Relaxed crystal structures

RhSi2 (Fm-3m), relaxed in r2SCAN:
{"group": "Fm-3m", "cell": {"a": 5.642}, "sites": [["Rh", "4a", 0, 0, 0], ["Si", "8c", 0.25, 0.25, 0.25]]}

Co2Si (Fm-3m), relaxed in r2SCAN:
{"group": "Fm-3m", "cell": {"a": 5.232}, "sites": [["Si", "4a", 0, 0, 0], ["Co", "8c", 0.25, 0.25, 0.25]]}

Ru2Si (Fm-3m), relaxed in r2SCAN:
{"group": "Fm-3m", "cell": {"a": 5.587}, "sites": [["Si", "4a", 0, 0, 0], ["Ru", "8c", 0.25, 0.25, 0.25]]}

Rh2Si (P-62m), relaxed in r2SCAN:
{"group": "P-62m", "cell": {"a": 6.108, "c": 3.751}, "sites": [["Rh", "3f", 0.2591, 0, 0], ["Rh", "3g", 0.5994, 0, 0.5], ["Si", "2c", "1/3", "2/3", 0], ["Si", "1b", 0, 0, 0.5]]}

Rh2Si (P-6), no spin, relaxed in r2SCAN:
{"group": "P-6", "cell": {"a": 6.124, "c": 3.737}, "sites": [["Rh", "3j", 0.2633, 0.0083, 0], ["Rh", "3k", 0.5892, 0.9788, 0.5], ["Si", "1c", "1/3", "2/3", 0], ["Si", "1e", "2/3", "1/3", 0], ["Si", "1b", 0, 0, 0.5]]}
